Relaxed point defects in Ta2N (P-31m)

Each is one defect in a periodic cell, named by the atoms that it adds and removes. Nearby atoms may have rearranged, and its site needn't be the most stable one. Unless it was free, the lattice is the bulk crystal's, which may come from another functional.

Re in place of one Ta atom (N24ReTa47), relaxed in r2SCAN:
72
Lattice="0 0 9.8561 5.2922 9.1664 0 -10.5844 0 0" pbc="T T T"
N -10.566 0 0.011
N -5.318 0 0.016
N -7.937 4.583 0.007
N -2.645 4.584 0.007
Re -8.907 0 1.248
Ta -3.539 0 1.212
Ta -6.197 1.526 1.222
Ta -0.867 1.5 1.231
Ta -8.811 3.018 1.193
Ta -3.531 3.055 1.212
Ta -6.175 4.592 1.216
Ta -0.883 4.575 1.216
Ta -3.518 6.149 1.193
Ta 1.761 6.112 1.212
Ta -0.905 7.641 1.222
Ta 4.425 7.667 1.231
N -7.962 1.521 2.455
N -2.649 1.525 2.456
N 0.015 3.047 2.458
N -5.294 3.055 2.454
N -5.278 6.119 2.458
N -0.002 6.112 2.454
N -2.67 7.645 2.455
N 2.643 7.641 2.456
Ta -7.047 0 3.7
Ta -1.776 0 3.716
Ta -9.702 1.518 3.704
Ta -4.416 1.528 3.707
Ta -7.048 3.069 3.718
Ta -1.764 3.056 3.707
Ta -4.406 4.585 3.712
Ta 0.887 4.581 3.712
Ta -1.756 6.098 3.718
Ta 3.528 6.11 3.707
Ta -4.41 7.648 3.704
Ta 0.876 7.639 3.707
N -5.294 0 4.925
N -0.007 0 4.926
N -7.934 4.587 4.932
N -2.642 4.579 4.932
Ta -8.816 0 6.133
Ta -3.527 0 6.144
Ta -6.171 1.53 6.139
Ta -0.874 1.523 6.148
Ta -3.524 3.053 6.146
Ta -6.172 4.591 6.145
Ta -0.879 4.576 6.145
Ta 1.768 6.114 6.146
Ta -6.166 7.643 6.148
Ta -0.879 7.636 6.139
Ta -8.814 3.055 6.152
Ta -3.522 6.111 6.152
N -7.936 1.528 7.386
N -2.645 1.523 7.396
N 0.006 3.046 7.399
N -5.287 3.059 7.389
N -5.286 6.121 7.399
N 0.005 6.108 7.389
N -2.643 7.639 7.386
N 2.647 7.643 7.396
Ta -7.058 0 8.623
Ta -1.784 0 8.649
Ta -4.421 1.527 8.644
Ta -7.051 3.068 8.634
Ta -1.758 3.05 8.641
Ta -4.404 4.581 8.641
Ta 0.888 4.585 8.641
Ta -7.05 6.116 8.641
Ta -1.759 6.099 8.634
Ta 0.871 7.639 8.644
Ta -9.678 1.52 8.659
Ta -4.386 7.646 8.659
